Relaxed structures from a DFT study of Te on As's site at the Ga core of the 90° Shockley partial in GaAs (F-43m)

They can include metastable forms and reference structures, such as a clean host or a free molecule. Learned potentials proposed many of the starting structures, and made any amorphous part.

The defect in the dipole's cell (As287Ga288Te, net moment 1 μB), relaxed in r2SCAN:
576
Lattice="19.6274 -19.6999 0.0151 21.968 19.6999 -0.0305 0 0 16.0337" pbc="T T T"
As 20.431 -16.823 0.024
Ga 22.714 -15.988 0.02
As 15.679 -13.534 0.019
As 22.62 -13.532 0.012
Ga 17.997 -12.711 0.017
As 10.98 -10.258 0.026
As 17.967 -10.25 0.012
Ga 20.286 -9.432 0.007
As 20.322 -6.973 0.006
Ga 8.588 -6.153 0.022
Ga 29.507 -6.195 0.008
Ga 15.705 -6.149 0.004
Ga 22.639 -6.148 -0.001
As 36.227 -3.788 -0.01
As 8.499 -3.691 0.024
As 22.762 -3.689 -0.005
As 29.565 -3.74 -0.004
Ga 3.811 -2.866 0.025
Ga 18.198 -2.865 0
As 18.535 -0.421 0
Ga 1.129 0.421 0.048
As 35.447 2.822 0.014
As 21.143 2.876 -0.007
Ga 23.476 3.71 -0.012
Ga 37.756 3.707 0.001
Ga 16.651 3.763 -0.003
As 30.603 6.099 0.023
As 16.713 6.196 0
As 23.582 6.164 -0.005
Ga 19.008 7 -0.005
Ga 25.914 6.972 -0.002
Ga 32.94 6.95 0.003
As 19.023 9.445 0.001
As 25.945 9.433 -0.001
Ga 14.43 10.213 0.017
Ga 28.271 10.248 0.009
Ga 21.322 10.267 -0.005
As 21.282 12.719 -0.003
As 28.239 12.713 -0.003
Ga 16.688 13.473 -0.01
Ga 23.585 13.541 -0.006
As 23.478 15.996 -0.009
Ga 18.85 16.801 -0.011
As 3.467 -0.413 0.091
Ga 7.72 0.497 0.066
Ga 30.596 3.61 0.065
As 14.403 12.649 0.054
Ga 31.878 -3.013 0.185
Ga 13.94 0.637 0.281
As 32.438 -0.625 0.68
Ga 11.766 0.673 1.451
As 34.711 -0.611 1.764
As 12.277 -3.612 1.904
As 28.774 -0.473 1.917
Ga 24.329 0.428 1.924
As 10.966 2.96 1.909
Ga 8.702 7.016 1.944
As 16.98 -16.819 2.027
Ga 19.28 -15.985 2.028
As 19.166 -13.532 2.019
As 26.038 -13.485 1.993
Ga 14.468 -12.752 2.023
Ga 21.469 -12.711 2.014
As 14.466 -10.269 2.016
As 21.436 -10.256 2.009
As 28.305 -10.255 1.983
Ga 30.615 -9.503 1.995
Ga 9.816 -9.404 2.035
Ga 16.799 -9.438 2.019
Ga 23.736 -9.426 2.006
As 30.604 -7.079 1.998
As 16.84 -6.968 2.023
As 23.765 -6.976 2.002
As 9.828 -6.91 2.025
Ga 19.177 -6.152 2.012
Ga 26.072 -6.17 1.994
Ga 12.187 -6.096 1.964
As 5.029 -3.673 2.034
As 19.306 -3.691 2.016
As 26.163 -3.715 1.987
Ga 35.104 -3.029 2.01
Ga 21.643 -2.854 1.996
Ga 28.469 -2.929 1.994
Ga 14.719 -2.813 1.986
As 21.972 -0.406 1.979
Ga 17.52 0.42 2.035
Ga 39.268 0.427 1.996
As 4.23 2.877 2.009
As 17.72 2.876 2.002
As 24.639 2.874 1.98
Ga 34.153 3.564 2.012
Ga 20.025 3.707 2.001
Ga 27.015 3.664 1.988
Ga 6.47 3.783 1.985
Ga 13.22 3.841 1.971
As 27.09 6.135 1.996
As 34.099 6.068 2
As 20.129 6.161 2.001
As 13.273 6.253 2
Ga 29.438 6.937 2.034
Ga 15.581 6.996 2.007
Ga 22.439 6.99 2.001
As 15.582 9.428 2.019
As 22.473 9.447 2.003
As 29.461 9.426 2.013
Ga 17.871 10.251 2.007
Ga 24.788 10.269 2.003
As 17.828 12.696 2.009
As 24.761 12.73 2.002
Ga 20.115 13.527 2.001
Ga 27.079 13.563 2.008
As 20.002 15.979 1.996
Ga 22.282 16.817 1.992
As 21.961 19.274 1.999
Ga 32.891 -6.301 2.101
Ga 7.348 -2.8 2.074
As 15.232 -0.402 2.074
Ga 4.634 0.429 2.088
As 31.705 2.766 2.119
As 32.854 -3.875 2.211
As 7.022 -0.34 2.222
Ga 31.027 0.384 2.394
As 11.785 -0.384 3.7
Ga 11.18 -2.772 3.935
As 38.07 -0.431 3.938
Ga 27.65 0.396 3.891
Ga 35.679 0.402 3.93
Ga 9.851 3.822 3.945
As 9.846 6.247 3.942
As 20.433 -16.824 4.03
Ga 22.72 -15.99 4.031
As 15.672 -13.548 4.024
As 22.612 -13.54 4.019
Ga 17.992 -12.721 4.021
Ga 24.899 -12.71 4.014
As 10.981 -10.27 4.033
As 17.967 -10.261 4.018
As 24.859 -10.267 4.008
Ga 27.156 -9.476 3.994
Ga 13.306 -9.405 4.016
Ga 20.285 -9.44 4.013
As 20.323 -6.982 4.01
As 27.154 -7.044 3.998
As 13.331 -6.917 4.002
Ga 29.464 -6.332 4.001
Ga 15.684 -6.116 4.026
Ga 22.636 -6.15 4.003
Ga 8.672 -6.013 4.034
As 29.454 -3.92 3.982
As 36.221 -3.757 4.044
As 22.755 -3.695 3.997
As 15.787 -3.648 4.041
As 8.697 -3.499 4.041
Ga 3.782 -2.879 4.027
Ga 25.07 -2.873 3.987
Ga 18.17 -2.847 4.02
As 3.433 -0.424 4.031
As 25.345 -0.421 3.964
Ga 1.113 0.42 4.013
Ga 20.881 0.426 4.019
As 28.15 2.823 4.015
As 14.288 2.875 3.957
As 21.158 2.877 4
As 35.41 2.85 4.005
As 7.572 3.009 3.994
Ga 16.586 3.692 4.001
Ga 23.493 3.704 3.991
Ga 37.746 3.692 3.991
As 16.683 6.146 4.01
As 23.599 6.165 3.998
Ga 32.94 6.935 4.014
Ga 12.138 7.027 4.003
Ga 18.983 6.971 4.005
Ga 25.931 6.984 3.999
As 12.128 9.45 4.004
As 19.009 9.423 4.008
As 25.971 9.455 4.002
Ga 14.439 10.202 4.032
Ga 21.308 10.254 4.007
Ga 28.302 10.294 4.011
As 21.268 12.709 4.006
As 28.306 12.781 4.004
Ga 16.682 13.495 4.022
Ga 23.57 13.531 4.002
As 23.455 15.986 3.996
Ga 18.841 16.818 3.993
As 18.534 -0.404 4.077
Ga 14.088 0.401 4.069
Ga 30.572 3.61 4.116
As 30.594 6.096 4.064
As 14.419 12.626 4.069
Ga 31.669 -3.047 4.209
Ga 8.082 0.625 4.295
As 31.144 -0.642 4.683
Ga 10.312 0.61 5.347
As 28.856 -0.632 5.744
As 10.945 2.932 5.912
As 16.95 -16.828 6.031
Ga 19.259 -15.999 6.03
As 19.153 -13.542 6.028
As 26.039 -13.498 6.026
Ga 14.504 -12.713 6.03
Ga 21.458 -12.721 6.023
As 21.424 -10.266 6.019
As 28.304 -10.256 5.999
As 14.485 -10.244 6.016
Ga 30.607 -9.479 6.024
Ga 9.818 -9.402 6.036
Ga 16.813 -9.428 6.021
Ga 23.724 -9.438 6.009
As 30.596 -7.055 6.029
As 16.854 -6.967 6.016
As 23.747 -6.99 6.009
As 9.828 -6.907 6.035
Ga 19.187 -6.152 6.015
Ga 26.053 -6.202 6.003
Ga 12.174 -6.062 6.018
As 26.116 -3.757 5.998
As 5 -3.701 6.021
As 19.318 -3.696 6.011
As 12.233 -3.572 6.019
Ga 28.417 -3.034 5.969
Ga 21.653 -2.86 6.006
Ga 35.055 -2.92 6.033
Ga 7.301 -2.808 6.023
As 34.746 -0.463 5.98
As 21.989 -0.415 6.014
Ga 24.308 0.437 5.991
Ga 39.227 0.414 5.962
As 4.229 2.88 6.019
As 17.7 2.871 6.01
As 24.624 2.882 6.003
Ga 13.236 3.724 5.971
Ga 20.019 3.694 6.002
Ga 26.983 3.693 5.995
Ga 34.23 3.678 6.048
Ga 6.489 3.764 6.022
As 34.152 6.144 6.018
As 13.259 6.17 5.989
As 20.125 6.153 6.007
As 27.08 6.156 6.01
Ga 8.703 7.01 5.964
Ga 15.557 6.97 6.015
Ga 22.438 6.978 6.002
Ga 29.425 6.966 6.046
As 15.573 9.409 6.035
As 22.47 9.436 6.007
As 29.457 9.445 6.023
Ga 17.865 10.237 6.013
Ga 24.785 10.255 6.006
As 17.829 12.683 6.018
As 24.751 12.714 6.003
Ga 20.11 13.535 6.007
Ga 27.065 13.543 6.002
As 19.999 15.99 6.002
Ga 22.28 16.826 5.999
As 21.961 19.284 5.98
Ga 32.892 -6.283 6.079
As 32.849 -3.859 6.149
Ga 14.646 -2.782 6.063
As 6.751 -0.396 6.085
Ga 4.469 0.419 6.058
Ga 17.346 0.426 6.075
As 31.897 2.829 6.124
As 14.957 -0.333 6.209
Ga 32.466 0.431 6.408
As 10.19 -0.391 7.64
Ga 10.812 -2.779 7.92
As 25.502 -0.422 7.931
Ga 27.9 0.408 7.88
Ga 9.87 3.781 7.929
As 20.422 -16.826 8.035
Ga 22.708 -15.993 8.029
As 15.676 -13.541 8.037
As 22.614 -13.538 8.025
Ga 17.993 -12.714 8.035
Ga 24.892 -12.674 8.013
As 10.981 -10.26 8.044
As 17.966 -10.252 8.03
As 24.866 -10.236 8.014
Ga 13.313 -9.425 8.022
Ga 20.284 -9.433 8.025
Ga 27.168 -9.44 8
As 20.321 -6.975 8.024
As 27.18 -7.002 8.01
As 13.356 -6.95 7.997
Ga 29.482 -6.222 8.027
Ga 8.592 -6.121 8.038
Ga 15.703 -6.142 8.022
Ga 22.637 -6.148 8.017
As 29.517 -3.784 8.011
As 36.205 -3.762 8.026
As 8.502 -3.662 8.038
As 15.833 -3.685 8.018
As 22.76 -3.689 8.014
Ga 3.804 -2.867 8.035
Ga 18.194 -2.866 8.018
Ga 25.082 -2.863 8.003
As 18.544 -0.422 8.02
As 38.195 -0.433 7.995
Ga 1.101 0.415 8.042
Ga 20.863 0.426 8
Ga 35.867 0.353 8
As 28.189 2.85 7.974
As 35.436 2.813 8.032
As 7.627 2.888 7.999
As 21.146 2.875 8.01
As 14.366 3.01 8.006
Ga 23.479 3.708 8.006
Ga 37.741 3.698 8.019
Ga 16.649 3.762 8.015
As 30.603 6.099 8.044
As 9.84 6.212 7.96
As 16.713 6.195 8.019
As 23.585 6.163 8.012
Ga 32.942 6.946 8.026
Ga 12.139 6.99 7.989
Ga 19.007 7.001 8.012
Ga 25.916 6.973 8.016
As 12.133 9.418 7.998
As 19.022 9.446 8.018
As 25.948 9.435 8.015
Ga 14.428 10.22 8.037
Ga 21.32 10.269 8.01
Ga 28.273 10.255 8.028
As 21.278 12.722 8.01
As 28.245 12.722 8.014
Ga 16.674 13.497 8.014
Ga 23.58 13.543 8.007
As 23.471 15.997 8.001
Ga 18.833 16.808 8.007
As 3.442 -0.416 8.09
Ga 7.903 0.41 8.066
Ga 30.595 3.61 8.09
As 14.396 12.656 8.077
Ga 31.802 -3.008 8.178
Ga 13.906 0.629 8.279
As 32.286 -0.657 8.578
Ga 11.658 0.613 9.286
As 12.241 -3.575 9.874
As 34.677 -0.521 9.929
Ga 24.331 0.425 9.945
As 10.97 2.93 9.911
As 16.974 -16.824 10.042
Ga 19.272 -15.989 10.04
As 19.165 -13.535 10.035
As 26.038 -13.492 10
Ga 14.468 -12.756 10.041
Ga 21.467 -12.713 10.028
As 14.467 -10.272 10.03
As 21.434 -10.259 10.025
As 28.304 -10.246 9.999
Ga 30.616 -9.496 10.012
Ga 9.816 -9.397 10.05
Ga 16.799 -9.437 10.036
Ga 23.733 -9.428 10.021
As 30.607 -7.073 10.015
As 16.84 -6.967 10.039
As 23.761 -6.979 10.02
As 9.828 -6.902 10.036
Ga 19.176 -6.151 10.03
Ga 26.066 -6.174 10.013
Ga 12.177 -6.06 9.963
As 5.02 -3.673 10.047
As 19.306 -3.691 10.034
As 26.155 -3.72 10.01
Ga 21.643 -2.854 10.016
Ga 28.459 -2.934 10.014
Ga 35.103 -2.919 10.04
Ga 14.686 -2.807 9.998
As 28.751 -0.478 9.961
As 21.973 -0.407 10.001
Ga 17.507 0.418 10.046
Ga 39.276 0.42 10.007
As 4.227 2.878 10.017
As 17.721 2.874 10.017
As 24.64 2.872 9.999
Ga 34.167 3.548 10.043
Ga 20.025 3.705 10.017
Ga 27.016 3.663 10.007
Ga 6.473 3.771 9.965
Ga 13.211 3.828 9.98
As 27.091 6.135 10.013
As 34.102 6.058 10.022
As 13.271 6.245 10.014
As 20.13 6.16 10.016
Ga 8.696 7.027 9.952
Ga 15.576 6.995 10.022
Ga 22.439 6.99 10.016
As 15.58 9.429 10.036
As 22.472 9.447 10.017
As 29.463 9.426 10.031
Ga 17.869 10.254 10.021
Ga 24.787 10.27 10.018
As 17.827 12.699 10.021
As 24.759 12.731 10.015
Ga 20.113 13.53 10.015
Ga 27.075 13.565 10.02
As 20.002 15.98 10.007
Ga 22.28 16.816 10.003
As 21.965 19.272 10.006
Ga 32.887 -6.258 10.116
Ga 7.336 -2.796 10.078
As 15.217 -0.396 10.075
Ga 4.625 0.43 10.075
As 31.715 2.747 10.133
Ga 29.441 6.936 10.055
As 32.857 -3.832 10.201
As 7.003 -0.342 10.195
Ga 31.024 0.361 10.374
As 11.791 -0.385 11.6
Ga 11.173 -2.764 11.927
Ga 27.635 0.4 11.92
Ga 35.826 0.401 11.909
Ga 9.847 3.84 11.923
As 20.43 -16.823 12.043
Ga 22.716 -15.989 12.037
As 15.682 -13.542 12.041
As 22.613 -13.539 12.033
Ga 17.998 -12.716 12.037
Ga 24.899 -12.707 12.018
As 10.981 -10.271 12.046
As 17.971 -10.258 12.034
As 24.861 -10.265 12.021
Ga 27.158 -9.472 12.01
Ga 13.306 -9.405 12.024
Ga 20.287 -9.438 12.03
As 20.325 -6.981 12.028
As 27.157 -7.041 12.016
As 13.33 -6.916 11.994
Ga 29.466 -6.325 12.016
Ga 22.637 -6.15 12.023
Ga 15.682 -6.114 12.04
Ga 8.67 -6.014 12.046
As 29.464 -3.914 12
As 36.236 -3.751 12.039
As 22.756 -3.696 12.018
As 15.78 -3.644 12.046
As 8.693 -3.498 12.046
Ga 3.781 -2.878 12.04
Ga 25.07 -2.875 12.011
Ga 18.164 -2.846 12.034
As 3.437 -0.423 12.032
As 25.337 -0.423 11.991
As 38.182 -0.427 12.006
Ga 1.119 0.422 12.022
Ga 20.871 0.426 12.036
As 28.152 2.823 12.034
As 35.437 2.845 12.037
As 14.292 2.879 11.966
As 21.156 2.876 12.017
As 7.558 3.037 12
Ga 16.59 3.694 12.014
Ga 23.491 3.704 12.007
Ga 37.753 3.7 12.012
As 16.683 6.147 12.024
As 23.597 6.166 12.014
As 9.844 6.26 11.95
Ga 32.942 6.933 12.028
Ga 12.141 7.031 12.013
Ga 18.984 6.971 12.019
Ga 25.929 6.985 12.014
As 19.01 9.422 12.02
As 12.131 9.454 12.02
As 25.97 9.456 12.017
Ga 14.439 10.215 12.045
Ga 21.308 10.255 12.021
Ga 28.301 10.295 12.026
As 21.27 12.709 12.019
As 28.304 12.782 12.018
Ga 16.687 13.505 12.032
Ga 23.57 13.532 12.017
As 23.455 15.986 12.012
Ga 18.861 16.82 12.015
As 18.52 -0.403 12.092
Ga 14.072 0.412 12.062
Ga 30.582 3.589 12.128
As 30.6 6.083 12.082
As 14.42 12.642 12.077
Ga 31.681 -3.037 12.212
Ga 7.994 0.643 12.255
As 31.177 -0.635 12.722
Ga 10.284 0.714 13.102
As 28.874 -0.618 13.76
As 34.828 -0.464 13.945
As 10.943 2.95 13.902
As 19.161 -13.537 14.046
As 26.035 -13.478 14.039
Ga 14.508 -12.709 14.042
Ga 21.465 -12.717 14.04
As 21.43 -10.262 14.037
As 28.309 -10.252 14.016
As 14.485 -10.24 14.028
Ga 30.611 -9.472 14.04
Ga 9.817 -9.409 14.048
Ga 16.814 -9.427 14.036
Ga 23.729 -9.435 14.026
As 16.854 -6.966 14.029
As 23.754 -6.987 14.027
As 30.606 -7.045 14.044
As 9.827 -6.915 14.046
Ga 19.186 -6.151 14.031
Ga 26.061 -6.196 14.022
Ga 12.182 -6.093 14.017
As 26.133 -3.751 14.019
As 5.002 -3.699 14.04
As 19.316 -3.696 14.024
As 12.252 -3.604 13.999
Ga 28.435 -3.018 13.985
Ga 21.651 -2.861 14.023
Ga 35.09 -2.927 14.03
Ga 7.31 -2.823 14.03
As 21.979 -0.414 14.031
Ga 24.295 0.44 14.009
Ga 39.313 0.424 13.996
As 4.219 2.885 14.033
As 17.698 2.871 14.026
As 24.621 2.884 14.02
Ga 13.244 3.728 13.975
Ga 20.018 3.694 14.018
Ga 26.981 3.696 14.009
Ga 6.467 3.791 14.022
As 34.155 6.149 14.035
As 13.259 6.173 14.003
As 20.124 6.153 14.022
As 27.078 6.158 14.026
Ga 8.706 7.012 13.979
Ga 15.558 6.971 14.028
Ga 22.437 6.979 14.018
As 15.574 9.411 14.045
As 22.469 9.437 14.022
As 29.456 9.441 14.037
Ga 17.869 10.232 14.026
Ga 24.785 10.256 14.021
As 17.837 12.676 14.024
As 24.751 12.716 14.019
Ga 20.118 13.529 14.026
Ga 27.066 13.543 14.016
As 20.014 15.983 14.02
Ga 22.293 16.823 14.021
As 22.021 19.285 14.018
As 16.966 -16.824 14.053
Ga 19.269 -15.993 14.05
Ga 32.903 -6.274 14.094
Ga 14.658 -2.785 14.077
As 6.739 -0.399 14.084
Ga 4.449 0.423 14.067
Ga 17.33 0.427 14.09
As 31.919 2.814 14.15
Ga 34.248 3.685 14.056
Ga 29.425 6.961 14.057
As 32.873 -3.843 14.157
As 14.928 -0.331 14.216
Ga 32.583 0.428 14.419
Te 10.21 -0.412 15.627
As 25.497 -0.419 15.943
Ga 27.893 0.414 15.883
Ga 35.932 0.381 15.924
Ga 9.874 3.77 15.937
Ga 24.896 -12.665 16.036
As 24.875 -10.225 16.033
Ga 13.314 -9.43 16.037
Ga 27.181 -9.43 16.019
As 13.357 -6.955 16.013
As 27.202 -6.984 16.027
As 15.84 -3.69 16.03
Ga 10.874 -3.018 15.966
Ga 25.083 -2.86 16.015
As 38.236 -0.435 16.006
Ga 20.855 0.428 16.015
As 7.602 2.947 16.016
As 28.188 2.854 15.987
As 14.362 3.019 16.022
As 9.841 6.204 15.975
Ga 12.139 6.987 16.005
As 12.132 9.415 16.014
